Computed properties of Sr6GeO8 (Fm-3m)

The starting structure is a guess, made by putting other elements into a structure that a learned potential had relaxed, and scaling its cell.

Method
r2SCAN: meta-GGA DFT (VASP), gave the structure
HSE06: hybrid DFT (VASP), relaxed for itself

Computing times, on virtual CPUs of a shared Intel Xeon server
Method | k-points | One run
r2SCAN (VASP) | 5×5×5 | 3.5 min on 2 CPUs
r2SCAN+rVV10 (VASP) | 5×5×5 | 9.8 min on 1 CPU
HLE17 (VASP) | 5×5×5 | 10 min on 1 CPU
DD-r2SCANH (VASP) | 3×3×3 | 4.3 min on 12 CPUs
HSE06 (VASP) | 3×3×3 | 5.1 min on 16 CPUs
One run is the wall time to compute the 15-atom cell from scratch, at fixed geometry with those k-points, plus any analysis of its bands, orbitals and charges, which differs between methods. One run of DD-r2SCANH (VASP) leaves out the run for its permittivity. Semilocal runs correct the energies, forces and stresses of HSE06 (VASP) for a coarse k-mesh, and a single run's time leaves them out.

For the thermal conductivity, force constants were fitted to randomly displaced supercells, with k-meshes of their own, for the phonons' Boltzmann equation with three-phonon, four-phonon and isotope scattering. The crystal is perfect, ordered and at its 0 K volume, and conduction and scattering by electrons are left out. With r2SCAN or PBEsol, half of about 90 measured crystals came within a fifth and nine in ten within a factor of 2, not counting the softest and most anharmonic, for which no value is given. Heat that tunnels between modes is added, by Wigner's formula. Where no program gave Born charges under r2SCAN, PBEsol's were used, which in eleven tests changed a value by up to 4%. A learned potential lacks long-range dipole forces, and is typically 10 to 25% from DFT. The HSE06 k-mesh is coarse, which can put its gap about 0.05 eV off.

Structure
The crystal is cubic (Fm-3m). Its primitive cell in extended XYZ format, in Å:
15
Lattice="0 5.0185 5.0185 5.0185 0 5.0185 5.0185 5.0185 0" pbc="T T T"
O 2.509 2.509 2.509
O 7.528 7.528 7.528
O 2.002 5.018 5.018
O 8.035 5.018 5.018
O 5.018 2.002 5.018
O 5.018 8.035 5.018
O 5.018 5.018 2.002
O 5.018 5.018 8.035
Ge 0 0 0
Sr 0 2.509 2.509
Sr 2.509 5.018 2.509
Sr 5.018 2.509 2.509
Sr 2.509 0 2.509
Sr 2.509 2.509 5.018
Sr 2.509 2.509 0

Properties
Property | Method and value
Band gap (eV) | r2SCAN gives 2.04, HSE06 gives 3.16
Formation energy (eV/atom) | r2SCAN gives −2.764, HSE06 gives −2.580
Volume per atom (Å³) | r2SCAN gives 16.85, HSE06 gives 16.76
Mean lattice thermal conductivity at 300 K (W/(m K)) | r2SCAN gives 4.64

In r2SCAN the gap is indirect; the valence edge is mainly O p; the conduction edge is mainly Ge s and Sr d. The hybrid DD-r2SCANH in the program VASP disagrees on the band gap, giving 4.20 eV.

Stability
At 0 K, r2SCAN finds no imaginary vibration at the zone centre.